Relaxed point defects in InAs2Ga3Sb2 (P21)

Each is one defect in a periodic cell, named by the atoms that it adds and removes. Nearby atoms may have rearranged, and its site needn't be the most stable one. Unless it was free, the lattice is the bulk crystal's, which may come from another functional.

One interstitial As atom (As13Ga18In6Sb12, charge -1), loosely relaxed in r2SCAN+rVV10:
49
Lattice="-0.0035 -6.9508 7.2687 -8.4429 -6.9508 -0.0254 8.4464 -6.9508 -7.2433" pbc="T T T"
As 1.785 -13.49 -4.591
Ga 1.3 -10.964 -4.334
As 5.142 -7.735 -4.254
Ga 5.234 -10.188 -4.189
Sb 1.047 -8.046 -4.19
Sb 0.726 -15.292 -3.153
Ga 3.725 -13.524 -3.154
Sb 7.364 -11.398 -3.162
Sb -1.077 -11.301 -3.171
Ga -1.108 -7.009 -3.058
Ga 3.141 -6.854 -3.134
As 3.141 -4.358 -3.102
Ga -1.459 -13.891 -2.947
As 3.363 -11.08 -2.934
Ga 3.137 -17.314 -0.827
Sb 3.311 -14.677 -0.795
Ga -5.328 -10.491 -0.813
In -1.008 -17.067 -0.662
Sb -5.035 -7.88 -0.746
As -1.149 -7.64 -0.669
As -1.3 -14.473 -0.554
In -0.97 -10.262 -0.575
Ga 3.17 -10.337 -0.623
Sb 3.267 -7.739 -0.628
In -1.046 -3.366 -0.598
In -7.32 -6.67 0.15
As 1.166 -17.95 0.43
In 0.997 -13.757 0.542
As 1.151 -4.167 0.521
Sb -3.289 -11.257 0.624
As 1.198 -11.123 0.594
In 0.967 -6.774 0.569
Sb -3.335 -4.345 0.637
Ga 5.31 -13.858 0.699
Sb 5.235 -11.231 0.676
Ga -3.041 -6.974 0.707
Ga -3.172 -13.875 0.8
Ga -7.306 -10.569 2.855
Ga 1.204 -10.413 2.941
As -2.947 -7.86 3.007
Ga -3.29 -17.24 3.094
As -3.144 -14.76 3.052
Ga -3.293 -10.312 3.063
Sb 1.121 -7.78 3.192
Sb -1.047 -11.316 4.046
Ga -5.066 -13.755 4.135
As -5.281 -11.291 4.127
Ga -1.123 -7.053 4.39
As -1.156 -7.698 6.749

One interstitial As atom (As13Ga18In6Sb12, charge -3), loosely relaxed in r2SCAN+rVV10:
49
Lattice="-0.0035 -6.9508 7.2687 -8.4429 -6.9508 -0.0254 8.4464 -6.9508 -7.2433" pbc="T T T"
As 2.344 -7.861 -4.989
Ga 1.063 -10.742 -4.292
As 5.635 -7.854 -4.291
Ga 5.091 -10.253 -4.219
Sb 1.235 -14.763 -4.139
Ga 3.65 -6.708 -3.324
Sb 7.392 -11.266 -3.209
Ga 3.48 -13.83 -3.061
Sb -1.18 -11.52 -3.117
As 3.188 -11.368 -3.11
As 3.193 -4.266 -3.094
Sb 0.828 -8.525 -2.975
Ga -1.003 -14.12 -2.882
Sb 3.349 -7.763 -0.851
Ga -5.265 -10.46 -0.761
Ga 3.151 -10.415 -0.82
Ga 3.145 -17.262 -0.738
Sb -5.146 -7.833 -0.696
As -1.291 -7.566 -0.73
In -0.984 -17.287 -0.565
Sb 3.119 -14.635 -0.606
In -0.942 -10.186 -0.609
In -0.997 -3.295 -0.574
As -1.012 -14.689 -0.514
In 0.985 -6.809 0.381
As 1.216 -11.116 0.511
In -7.441 -6.805 0.493
As 1.205 -18.111 0.577
Ga -3.076 -13.986 0.576
Ga 5.333 -13.983 0.63
Sb -3.208 -11.334 0.621
Sb 5.162 -11.33 0.637
Sb -3.299 -4.344 0.62
As 1.207 -4.183 0.556
Ga -3.116 -6.979 0.737
In 0.225 -13.419 1.517
As -3.264 -14.741 2.946
Ga -7.2 -10.446 2.894
Ga 1.25 -10.381 2.853
Ga -3.271 -17.229 3.047
As -3.085 -7.858 3.012
Ga -3.23 -10.35 3.071
Sb 1.077 -7.76 3.061
Ga -1.23 -13.907 3.988
Ga -5.166 -13.752 4.141
Sb -0.965 -11.281 4.095
As -5.255 -11.262 4.197
Ga -1.145 -6.947 4.217
As -1.153 -7.625 6.569

One interstitial As atom (As13Ga18In6Sb12, charge +2, atomic moments summing to 0.5 μB), loosely relaxed in r2SCAN+rVV10:
49
Lattice="-0.0035 -6.9508 7.2687 -8.4429 -6.9508 -0.0254 8.4464 -6.9508 -7.2433" pbc="T T T"
Ga 1.245 -10.455 -4.262
As 5.323 -7.826 -4.17
Ga 5.158 -10.297 -4.087
Sb 1.052 -14.783 -4.032
Sb 1.076 -7.834 -4.045
Sb -1.021 -11.266 -3.121
Sb 7.409 -11.284 -3.121
Ga 3.336 -6.835 -3.122
As 3.23 -4.373 -3.067
Ga 3.277 -13.789 -3.016
As 3.179 -11.315 -3.01
Ga -1.189 -6.951 -2.994
Ga -1.195 -13.907 -2.905
Ga 2.939 -17.369 -0.821
Ga -5.241 -10.53 -0.793
Ga 3.161 -10.538 -0.686
Sb -5.228 -7.909 -0.682
Sb 3.523 -7.93 -0.736
In -0.979 -3.263 -0.662
Sb 3.314 -14.783 -0.589
As -1.101 -14.594 -0.558
As -1.158 -7.589 -0.595
In -0.989 -17.209 -0.52
In -0.968 -10.327 -0.466
In 1.042 -13.739 0.624
In 1.342 -7.004 0.572
In -7.448 -6.817 0.617
As 1.218 -4.236 0.595
As 1.167 -18.112 0.652
Sb 5.199 -11.353 0.715
Sb -3.279 -11.326 0.719
As 1.223 -11.125 0.664
Sb -3.467 -4.296 0.671
Ga -3.018 -13.954 0.783
Ga 5.386 -13.977 0.79
Ga -3.292 -7.134 0.824
As -1.11 -5.631 0.981
Ga -7.228 -10.452 2.935
Ga 1.268 -10.466 3.015
Ga -3.242 -17.262 3.097
As -3.161 -14.786 3.09
Ga -3.309 -10.309 3.142
As -3.201 -7.852 3.16
Sb 1.079 -7.854 3.221
Sb -1.04 -11.302 4.059
Ga -5.132 -13.796 4.186
As -5.293 -11.326 4.18
Ga -1.194 -6.954 4.292
As -1.149 -7.621 6.666

One interstitial As atom (As13Ga18In6Sb12, charge -2, atomic moments summing to 0.5 μB), loosely relaxed in r2SCAN+rVV10:
49
Lattice="-0.0035 -6.9508 7.2687 -8.4429 -6.9508 -0.0254 8.4464 -6.9508 -7.2433" pbc="T T T"
As 2.37 -7.87 -4.968
Ga 1.071 -10.711 -4.299
As 5.654 -7.862 -4.255
Ga 5.128 -10.269 -4.222
Sb 1.224 -14.766 -4.115
Ga 3.666 -6.71 -3.293
Sb 7.397 -11.266 -3.192
Ga 3.473 -13.827 -3.07
Sb -1.17 -11.517 -3.136
As 3.19 -11.366 -3.134
As 3.186 -4.275 -3.095
Sb 0.791 -8.484 -2.993
Ga -0.99 -14.102 -2.846
Ga -5.286 -10.457 -0.769
Ga 3.181 -10.448 -0.843
Sb 3.333 -7.787 -0.841
Ga 3.136 -17.262 -0.747
Sb -5.166 -7.831 -0.687
As -1.3 -7.564 -0.68
Sb 3.141 -14.633 -0.609
In -0.988 -10.182 -0.639
In -0.974 -3.345 -0.628
In -0.972 -17.296 -0.545
As -1.069 -14.692 -0.478
In 0.991 -6.824 0.405
As 1.208 -11.001 0.5
In -7.462 -6.818 0.512
As 1.212 -18.12 0.576
Ga -3.122 -13.971 0.612
Sb -3.237 -11.324 0.613
Sb 5.165 -11.348 0.64
Sb -3.287 -4.326 0.595
As 1.201 -4.198 0.554
Ga 5.359 -14.003 0.664
Ga -3.151 -6.956 0.742
In 0.467 -13.421 1.258
Ga -7.21 -10.448 2.894
Ga 1.261 -10.365 2.869
Ga -3.281 -17.245 3.044
As -3.274 -14.755 2.963
As -3.08 -7.841 3.012
Ga -3.254 -10.324 3.054
Sb 1.071 -7.751 3.082
Sb -0.983 -11.307 4.01
Ga -1.295 -13.923 4.101
Ga -5.169 -13.744 4.153
As -5.257 -11.257 4.191
Ga -1.149 -6.942 4.245
As -1.155 -7.672 6.577

One interstitial Sb atom (As12Ga18In6Sb13, charge +1), relaxed in r2SCAN+rVV10:
49
Lattice="-0.0035 -6.9508 7.2687 -8.4429 -6.9508 -0.0254 8.4464 -6.9508 -7.2433" pbc="T T T"
Sb 3.729 -8.301 -4.981
As 6.399 -8.315 -4.652
Ga 1.173 -10.399 -4.279
Ga 5.314 -10.609 -4.18
Sb 1.09 -14.755 -4.004
Sb 0.681 -7.786 -4.026
Ga 3.335 -13.724 -3.156
Sb -1.097 -11.278 -3.151
As 3.179 -11.272 -3.05
Ga 2.936 -6.662 -3.106
Sb 7.493 -11.428 -3.035
As 3.056 -4.259 -3.01
Ga -1.219 -13.869 -2.878
Ga -1.534 -6.956 -2.918
Sb 3.286 -7.861 -0.777
Ga 3.093 -17.451 -0.693
Ga -5.389 -10.458 -0.694
Ga 3.108 -10.496 -0.719
Sb -5.203 -7.852 -0.691
Sb 3.245 -14.791 -0.621
As -1.247 -14.632 -0.576
As -1.213 -7.695 -0.619
In -1.016 -17.231 -0.505
In -1.029 -10.302 -0.539
In -0.995 -3.392 -0.532
In 1.006 -6.812 0.439
Ga 5.606 -13.87 0.599
In 0.887 -13.744 0.598
As 1.157 -11.152 0.586
In -7.428 -6.794 0.595
Sb -3.281 -4.5 0.592
As 1.151 -18.073 0.655
Ga -3.197 -13.941 0.713
Sb -3.324 -11.313 0.668
Sb 5.14 -11.308 0.723
Ga -3.134 -7.098 0.695
As 1.151 -4.211 0.659
Ga 1.134 -10.464 2.931
As -3.371 -14.796 3.026
Ga -7.243 -10.446 2.978
As -3.182 -7.851 3.042
Sb 1.018 -7.858 3.024
Ga -3.362 -17.274 3.145
Ga -3.325 -10.327 3.109
Sb -1.107 -11.313 4.103
Ga -5.298 -13.779 4.152
As -5.306 -11.299 4.214
Ga -1.159 -7.077 4.186
As -1.038 -7.733 6.507

One interstitial Sb atom (As12Ga18In6Sb13, charge +3), relaxed in r2SCAN+rVV10:
49
Lattice="-0.0035 -6.9508 7.2687 -8.4429 -6.9508 -0.0254 8.4464 -6.9508 -7.2433" pbc="T T T"
Ga 1.179 -10.464 -4.326
Sb 1.076 -7.854 -4.097
As 5.257 -7.805 -4.144
Sb 1.082 -14.744 -4.017
Ga 5.023 -10.328 -4.015
Sb -1.065 -11.287 -3.191
As 3.155 -4.333 -3.057
Ga 3.419 -13.787 -3.026
As 3.064 -11.362 -3.031
Sb 7.412 -11.304 -3.042
Ga -1.196 -7.077 -2.995
Ga 3.234 -6.807 -3.005
Ga -1.225 -13.882 -2.891
In -1.021 -3.461 -1.049
Ga -5.364 -10.405 -0.779
Ga 3.143 -17.375 -0.677
Ga 3.073 -10.469 -0.731
Sb 3.236 -14.781 -0.618
As -1.218 -14.557 -0.559
In -1.042 -10.291 -0.579
Sb -5.16 -7.795 -0.646
Sb 3.244 -7.84 -0.602
As -1.187 -7.673 -0.63
In -1.003 -17.142 -0.462
In -7.415 -6.744 0.55
As 1.185 -18.067 0.595
In 0.959 -13.728 0.595
Sb -3.365 -11.323 0.616
As 1.148 -11.129 0.556
In 0.937 -6.808 0.569
Sb 5.131 -11.282 0.662
Ga -3.065 -7.017 0.727
Sb -3.248 -4.365 0.691
As 1.139 -4.144 0.671
Ga -3.162 -13.951 0.76
Ga 5.258 -13.894 0.766
Sb -0.988 -2.491 1.712
Ga 1.299 -10.433 2.873
Ga -3.29 -10.289 3.012
As -3.13 -7.833 3.048
Ga -3.305 -17.277 3.086
As -3.169 -14.819 3.052
Ga -7.009 -10.49 3.119
Sb 1.11 -7.82 3.177
Sb -1.019 -11.442 3.729
Ga -5.093 -13.827 4.181
Ga -1.148 -7.016 4.236
As -5.098 -11.355 4.288
As -1.192 -7.677 6.71

One interstitial Sb atom (As12Ga18In6Sb13, charge -1), loosely relaxed in r2SCAN+rVV10:
49
Lattice="-0.0035 -6.9508 7.2687 -8.4429 -6.9508 -0.0254 8.4464 -6.9508 -7.2433" pbc="T T T"
Sb -0.293 -15.078 -5.178
Ga 1.196 -10.476 -4.332
Ga 5.105 -10.218 -4.18
Sb 0.894 -7.848 -4.14
As 4.988 -7.727 -4.101
Sb -1.058 -11.326 -3.206
Sb 7.327 -11.302 -3.207
As 3.154 -11.302 -3.083
As 3.099 -4.342 -3.063
Ga -1.41 -13.908 -2.972
Ga 3.426 -13.754 -3.04
Ga -1.316 -6.984 -2.996
Ga 3.02 -6.814 -3.034
Sb 1.275 -15.16 -2.833
Ga 3.206 -17.359 -0.775
Ga -5.326 -10.478 -0.761
Ga 3.102 -10.503 -0.745
Sb -5.145 -7.856 -0.722
In -0.975 -17.189 -0.634
As -1.25 -14.574 -0.593
In -0.989 -10.31 -0.593
Sb 3.222 -7.875 -0.644
As -1.193 -7.684 -0.646
In -0.955 -3.192 -0.567
Sb 3.541 -14.743 -0.531
In -7.418 -6.637 0.259
As 1.225 -17.972 0.535
In 1.056 -13.831 0.465
In 0.968 -6.792 0.517
Sb -3.287 -11.342 0.619
Sb 5.196 -11.283 0.645
As 1.178 -11.201 0.566
Ga -3.112 -6.96 0.638
Sb -3.228 -4.325 0.623
As 1.187 -4.184 0.585
Ga -3.181 -13.978 0.739
Ga 5.551 -13.864 0.88
Ga 1.175 -10.453 2.908
As -3.242 -7.859 2.911
As -3.249 -14.822 3.039
Ga -7.235 -10.491 2.958
Ga -3.326 -17.3 3.075
Ga -3.286 -10.342 3.052
Sb 1.022 -7.821 3.105
Ga -5.171 -13.822 4.131
Sb -1.059 -11.297 4.096
Ga -1.297 -6.97 4.057
As -5.244 -11.366 4.166
As -1.227 -7.532 6.387

One interstitial Sb atom (As12Ga18In6Sb13, charge -3), relaxed in r2SCAN+rVV10:
49
Lattice="-0.0035 -6.9508 7.2687 -8.4429 -6.9508 -0.0254 8.4464 -6.9508 -7.2433" pbc="T T T"
Sb 2.344 -7.961 -5.116
Ga 1.101 -10.643 -4.297
As 5.68 -7.836 -4.299
Sb 1.233 -14.762 -4.155
Ga 5.094 -10.224 -4.229
Ga 3.687 -6.725 -3.269
Sb 7.389 -11.273 -3.227
Ga 3.474 -13.803 -3.149
Sb -1.144 -11.483 -3.133
As 3.198 -11.351 -3.121
As 3.186 -4.285 -3.08
Ga -0.979 -14.074 -2.897
Sb 0.779 -8.477 -2.83
Ga 3.122 -17.253 -0.753
Ga -5.28 -10.458 -0.756
Ga 3.146 -10.455 -0.813
Sb 3.377 -7.796 -0.814
Sb 3.199 -14.617 -0.701
Sb -5.127 -7.832 -0.699
As -1.301 -7.559 -0.651
In -1.002 -17.289 -0.587
As -1.013 -14.696 -0.553
In -0.945 -10.179 -0.6
In -1.01 -3.308 -0.585
In 1.01 -6.813 0.4
As 1.2 -11.147 0.511
In -7.411 -6.794 0.483
As 1.186 -18.1 0.572
Ga -3.048 -13.988 0.592
Ga 5.386 -13.983 0.614
Sb -3.219 -11.341 0.614
Sb 5.162 -11.34 0.646
Sb -3.323 -4.327 0.617
As 1.194 -4.185 0.554
Ga -3.141 -6.951 0.767
In 0.082 -13.389 1.527
Ga -7.206 -10.45 2.888
Ga 1.25 -10.413 2.853
As -3.267 -14.757 2.963
As -3.072 -7.862 3.013
Ga -3.275 -17.245 3.062
Ga -3.245 -10.359 3.063
Sb 1.077 -7.79 3.069
Ga -1.289 -13.918 4.099
Ga -5.175 -13.758 4.137
Sb -0.982 -11.298 4.085
As -5.266 -11.27 4.189
Ga -1.134 -6.951 4.22
As -1.107 -7.635 6.565

One interstitial Sb atom (As12Ga18In6Sb13, charge +2, atomic moments summing to 0.5 μB), loosely relaxed in r2SCAN+rVV10:
49
Lattice="-0.0035 -6.9508 7.2687 -8.4429 -6.9508 -0.0254 8.4464 -6.9508 -7.2433" pbc="T T T"
Sb 7.375 -9.403 -5.433
Ga 1.179 -10.457 -4.335
Sb 1.041 -7.841 -4.084
As 5.148 -7.756 -4.125
Sb 1.062 -14.749 -4.018
Ga 5.001 -10.287 -4.046
Sb -1.07 -11.284 -3.197
Sb 7.406 -11.303 -3.055
As 3.134 -4.294 -3.051
Ga 3.403 -13.793 -3.03
As 3.069 -11.363 -3.035
Ga -1.225 -7.064 -2.983
Ga 3.18 -6.747 -2.996
Ga -1.274 -13.888 -2.913
In -0.912 -3.465 -0.947
Ga -5.311 -10.424 -0.765
Ga 3.161 -17.399 -0.707
Ga 3.107 -10.474 -0.731
Sb 3.252 -14.796 -0.622
As -1.211 -14.56 -0.57
In -0.985 -10.285 -0.578
Sb -5.15 -7.805 -0.635
Sb 3.26 -7.849 -0.62
As -1.166 -7.667 -0.616
In -0.992 -17.149 -0.479
As 1.201 -18.071 0.584
In 0.969 -13.739 0.592
Sb -3.292 -11.321 0.599
As 1.188 -11.142 0.565
In -7.42 -6.757 0.553
In 0.985 -6.817 0.566
As 1.203 -4.188 0.604
Sb 5.153 -11.292 0.668
Ga -3.061 -7.019 0.726
Sb -3.228 -4.37 0.668
Ga -3.156 -13.948 0.753
Ga 5.27 -13.908 0.776
Ga 1.27 -10.428 2.883
Ga -7.045 -10.507 3.041
Ga -3.279 -10.313 3.01
As -3.147 -7.847 3.046
Ga -3.318 -17.273 3.084
As -3.188 -14.812 3.053
Sb 1.083 -7.825 3.171
Sb -1.024 -11.418 3.807
Ga -5.121 -13.835 4.184
As -5.127 -11.362 4.244
Ga -1.172 -7.027 4.256
As -1.191 -7.674 6.704

One interstitial Sb atom (As12Ga18In6Sb13, charge -2, atomic moments summing to 0.5 μB), relaxed in r2SCAN+rVV10:
49
Lattice="-0.0035 -6.9508 7.2687 -8.4429 -6.9508 -0.0254 8.4464 -6.9508 -7.2433" pbc="T T T"
Ga 1.281 -10.607 -4.375
As 5.591 -7.794 -4.288
Sb 1.218 -14.741 -4.189
Ga 5.214 -10.238 -4.207
Sb -1.048 -11.31 -3.158
Sb 7.455 -11.284 -3.216
Ga 3.556 -6.844 -3.232
Ga 3.448 -13.791 -3.134
As 3.283 -11.327 -3.101
As 3.193 -4.366 -3.111
Ga -0.99 -13.951 -2.991
Sb 0.77 -8.437 -2.7
Ga 3.137 -17.273 -0.766
Ga -5.287 -10.492 -0.8
Ga 3.153 -10.482 -0.779
Sb 3.202 -14.634 -0.685
Sb -5.108 -7.861 -0.743
Sb 3.335 -7.829 -0.736
In -0.977 -17.23 -0.606
As -1.026 -14.635 -0.649
As -1.315 -7.549 -0.595
In -1.009 -3.332 -0.586
In -0.957 -10.171 -0.527
In -7.399 -6.846 0.422
As 1.196 -18.148 0.513
As 1.2 -11.182 0.526
In 0.983 -6.794 0.471
Ga -3.027 -13.969 0.581
Ga 5.377 -13.97 0.621
Sb -3.246 -11.338 0.607
Sb 5.204 -11.326 0.629
Sb -3.32 -4.325 0.63
As 1.205 -4.176 0.551
Ga -3.185 -6.951 0.798
In -0.014 -13.386 1.505
Sb 2.195 -15.014 2.091
Ga -7.166 -10.432 2.881
Ga 1.267 -10.431 2.857
Ga -3.27 -17.256 3.044
As -3.262 -14.766 2.951
As -3.093 -7.862 3.038
Ga -3.236 -10.354 3.059
Sb 1.064 -7.812 3.105
Ga -5.172 -13.751 4.111
Sb -0.977 -11.297 4.076
Ga -1.325 -13.897 4.163
As -5.242 -11.269 4.177
Ga -1.152 -6.964 4.245
As -1.133 -7.663 6.578

One interstitial Ga atom (As12Ga19In6Sb12, charge +3), relaxed in r2SCAN+rVV10:
49
Lattice="-0.0035 -6.9508 7.2687 -8.4429 -6.9508 -0.0254 8.4464 -6.9508 -7.2433" pbc="T T T"
Ga 1.177 -10.433 -4.378
Sb 0.956 -14.817 -4.154
Ga 5.178 -12.496 -4.201
Ga 5.122 -9.936 -4.153
As 5.26 -7.552 -4.198
Sb 1.047 -7.819 -4.107
Sb -1.038 -11.246 -3.178
Ga 3.165 -13.975 -3.06
As 3.163 -11.268 -3.083
Sb 7.377 -11.267 -3.139
Ga 3.22 -6.753 -3.064
Ga -1.228 -7.015 -2.995
As 3.133 -4.298 -3.05
Ga -1.185 -13.848 -2.924
Ga -5.324 -10.468 -0.754
Ga 3.031 -17.433 -0.745
Ga 3.116 -10.48 -0.705
Sb 3.298 -7.864 -0.688
Sb -5.206 -7.846 -0.696
Sb 3.275 -14.819 -0.604
As -1.183 -14.6 -0.614
In -0.962 -10.27 -0.562
As -1.132 -7.664 -0.639
In -0.922 -3.355 -0.557
In -1.058 -17.193 -0.504
In -7.464 -6.79 0.509
In 1.03 -6.84 0.535
As 1.123 -18.098 0.568
In 0.974 -13.756 0.559
Sb -3.267 -11.347 0.576
As 1.176 -11.161 0.589
Ga -3.095 -7.154 0.63
Sb -3.303 -4.329 0.617
As 1.209 -4.242 0.581
Ga -3.121 -13.984 0.711
Ga 5.34 -13.899 0.694
Sb 5.134 -11.302 0.691
Ga -7.219 -10.483 2.864
Ga 1.188 -10.468 2.936
As -3.192 -14.783 3.036
As -3.152 -8.01 3.031
Ga -3.311 -17.254 3.103
Ga -3.324 -10.603 3.066
Sb 1.056 -7.842 3.133
Ga -5.161 -13.821 4.142
Sb -1.048 -11.337 4.108
As -5.345 -11.348 4.201
Ga -1.153 -7.099 4.339
As -1.186 -7.695 6.688

One interstitial Ga atom (As12Ga19In6Sb12, charge +1), relaxed in r2SCAN+rVV10:
49
Lattice="-0.0035 -6.9508 7.2687 -8.4429 -6.9508 -0.0254 8.4464 -6.9508 -7.2433" pbc="T T T"
Ga 7.397 -9.175 -5.402
Ga 1.219 -10.465 -4.343
As 5.265 -7.791 -4.174
Sb 1.114 -14.737 -4.063
Ga 5.113 -10.325 -4.12
Sb 1.069 -7.843 -4.1
Sb -1.037 -11.276 -3.201
Ga 3.388 -13.775 -3.055
As 3.141 -11.324 -3.061
Sb 7.419 -11.297 -3.127
As 3.179 -4.339 -3.075
Ga -1.199 -7.018 -2.995
Ga 3.262 -6.816 -3.039
Ga -1.193 -13.886 -2.934
Ga -5.317 -10.465 -0.776
In -0.97 -3.433 -0.782
Ga 3.156 -17.423 -0.722
Ga 3.112 -10.464 -0.749
Sb -5.145 -7.838 -0.686
In -0.971 -17.197 -0.554
Sb 3.283 -14.804 -0.643
As -1.167 -14.593 -0.599
In -0.979 -10.265 -0.587
Sb 3.277 -7.841 -0.624
As -1.167 -7.649 -0.626
In -7.408 -6.782 0.515
As 1.196 -18.086 0.573
In 1.004 -13.747 0.57
Sb -3.275 -11.312 0.606
Sb 5.17 -11.284 0.64
As 1.189 -11.14 0.561
In 0.987 -6.792 0.558
Sb -3.243 -4.374 0.645
As 1.181 -4.171 0.592
Ga -3.106 -13.945 0.719
Ga 5.306 -13.904 0.738
Ga -3.088 -7.011 0.718
Ga 1.272 -10.441 2.896
As -3.162 -14.793 3.03
Ga -7.129 -10.472 2.975
Ga -3.269 -10.3 3.03
As -3.131 -7.83 3.047
Ga -3.286 -17.265 3.062
Sb 1.083 -7.819 3.166
Sb -1.015 -11.358 3.915
Ga -5.113 -13.801 4.149
As -5.188 -11.318 4.199
Ga -1.17 -6.99 4.295
As -1.173 -7.697 6.679

One interstitial In atom (As12Ga18In7Sb12, charge +3), relaxed in r2SCAN+rVV10:
49
Lattice="-0.0035 -6.9508 7.2687 -8.4429 -6.9508 -0.0254 8.4464 -6.9508 -7.2433" pbc="T T T"
In 7.387 -9.212 -5.387
Ga 1.167 -10.462 -4.312
As 5.241 -7.835 -4.179
Ga 5.004 -10.368 -4.059
Sb 1.034 -7.843 -4.092
Sb 1.096 -14.779 -3.96
Sb -1.082 -11.292 -3.187
Ga 3.406 -13.748 -3.058
Sb 7.366 -11.275 -3.108
Ga 3.2 -6.778 -3.057
As 3.162 -4.316 -3.077
As 3.053 -11.332 -3.001
Ga -1.229 -7.039 -2.955
Ga -1.247 -13.894 -2.887
Ga -5.272 -10.489 -0.767
In -0.908 -3.393 -0.811
Ga 3.174 -17.439 -0.706
Sb 3.189 -14.818 -0.654
Ga 3.101 -10.446 -0.706
Sb 3.275 -7.834 -0.661
As -1.224 -14.593 -0.554
In -0.971 -10.306 -0.571
Sb -5.155 -7.862 -0.641
As -1.187 -7.694 -0.617
In -0.936 -17.179 -0.523
In -7.436 -6.788 0.523
In 0.966 -6.812 0.524
As 1.205 -18.097 0.619
In 0.941 -13.731 0.592
Sb -3.26 -11.329 0.641
Sb 5.179 -11.295 0.625
As 1.182 -11.137 0.626
As 1.218 -4.2 0.591
Ga 5.247 -13.909 0.679
Ga -3.09 -7.025 0.737
Sb -3.237 -4.375 0.69
Ga -3.17 -13.952 0.778
Ga 1.241 -10.422 2.941
Ga -3.296 -17.276 3.044
Ga -7.07 -10.501 2.983
Ga -3.299 -10.294 3.043
As -3.175 -14.815 3.071
As -3.132 -7.826 3.054
Sb 1.096 -7.81 3.142
Sb -1.063 -11.379 3.925
Ga -5.134 -13.832 4.197
As -5.183 -11.359 4.238
Ga -1.145 -6.976 4.224
As -1.195 -7.63 6.611

One interstitial In atom (As12Ga18In7Sb12, charge +1), relaxed in r2SCAN+rVV10:
49
Lattice="-0.0035 -6.9508 7.2687 -8.4429 -6.9508 -0.0254 8.4464 -6.9508 -7.2433" pbc="T T T"
In 7.419 -9.193 -5.414
Ga 1.216 -10.472 -4.341
As 5.235 -7.765 -4.151
Ga 5.087 -10.327 -4.086
Sb 1.073 -7.852 -4.097
Sb 1.166 -14.707 -4.029
Sb -1.043 -11.272 -3.204
Sb 7.422 -11.303 -3.101
As 3.168 -4.33 -3.077
Ga 3.431 -13.77 -3.025
As 3.125 -11.332 -3.044
Ga -1.197 -7.04 -3.007
Ga 3.241 -6.8 -3.019
Ga -1.189 -13.88 -2.927
In -0.987 -3.452 -0.856
Ga -5.332 -10.468 -0.781
Ga 3.162 -17.426 -0.717
Ga 3.103 -10.455 -0.746
Sb -5.152 -7.844 -0.682
Sb 3.291 -14.811 -0.625
As -1.169 -14.585 -0.593
In -0.984 -10.266 -0.591
Sb 3.27 -7.838 -0.613
As -1.176 -7.649 -0.632
In -0.976 -17.188 -0.537
In -7.409 -6.774 0.519
As 1.195 -18.08 0.573
In 1.008 -13.75 0.574
Sb -3.287 -11.311 0.595
Sb 5.16 -11.281 0.637
As 1.186 -11.14 0.557
In 0.978 -6.791 0.55
As 1.168 -4.173 0.583
Ga -3.111 -13.942 0.722
Ga 5.308 -13.895 0.742
Ga -3.096 -7.014 0.713
Sb -3.248 -4.38 0.651
Ga 1.275 -10.433 2.885
As -3.165 -14.802 3.029
Ga -7.098 -10.473 3.001
Ga -3.262 -10.299 3.018
As -3.119 -7.831 3.04
Ga -3.295 -17.272 3.058
Sb 1.095 -7.814 3.155
Sb -1.011 -11.385 3.865
Ga -5.106 -13.809 4.156
As -5.158 -11.327 4.208
Ga -1.157 -6.987 4.266
As -1.176 -7.683 6.638

In in place of one As atom (As11Ga18In7Sb12, charge -1, atomic moments summing to 0.6 μB), relaxed in r2SCAN+rVV10:
48
Lattice="-0.0035 -6.9508 7.2687 -8.4429 -6.9508 -0.0254 8.4464 -6.9508 -7.2433" pbc="T T T"
Ga 1.19 -10.451 -4.405
As 5.321 -7.717 -4.226
Sb 1.061 -14.839 -4.079
Ga 5.241 -10.163 -4.087
Sb 1.023 -7.818 -4.14
Sb 7.431 -11.346 -3.256
Sb -1.048 -11.239 -3.189
Ga 3.346 -13.891 -3.108
In 3.171 -11.357 -3.075
Ga 3.279 -6.847 -3.109
As 3.156 -4.352 -3.051
Ga -1.174 -13.859 -2.98
Ga -1.195 -6.995 -2.968
Ga 3.086 -17.499 -0.689
In -1.047 -17.238 -0.69
Sb 3.261 -14.88 -0.661
Ga -5.328 -10.481 -0.747
Sb -5.182 -7.846 -0.667
As -1.181 -14.61 -0.639
Ga 3.106 -10.389 -0.639
In -0.97 -10.27 -0.569
Sb 3.271 -7.787 -0.632
As -1.185 -7.661 -0.603
In -1.05 -3.326 -0.503
As 1.063 -18.111 0.52
In 0.999 -13.754 0.528
Sb -3.263 -11.325 0.631
As 1.155 -11.137 0.649
In -7.483 -6.825 0.569
In 0.976 -6.787 0.57
As 1.161 -4.18 0.602
Ga -3.091 -13.945 0.713
Ga 5.286 -13.917 0.691
Sb 5.161 -11.282 0.683
Ga -3.119 -7.036 0.747
Sb -3.332 -4.395 0.731
Ga -7.182 -10.497 2.947
As -3.166 -14.781 3.045
Ga 1.196 -10.458 3.006
As -3.143 -7.944 3.036
Ga -3.293 -17.267 3.116
Ga -3.235 -10.383 3.075
Sb 1.053 -7.827 3.181
Ga -5.139 -13.799 4.161
As -5.23 -11.325 4.199
Sb -1.046 -11.331 4.157
Ga -1.232 -7.012 4.28
As -1.208 -7.661 6.652
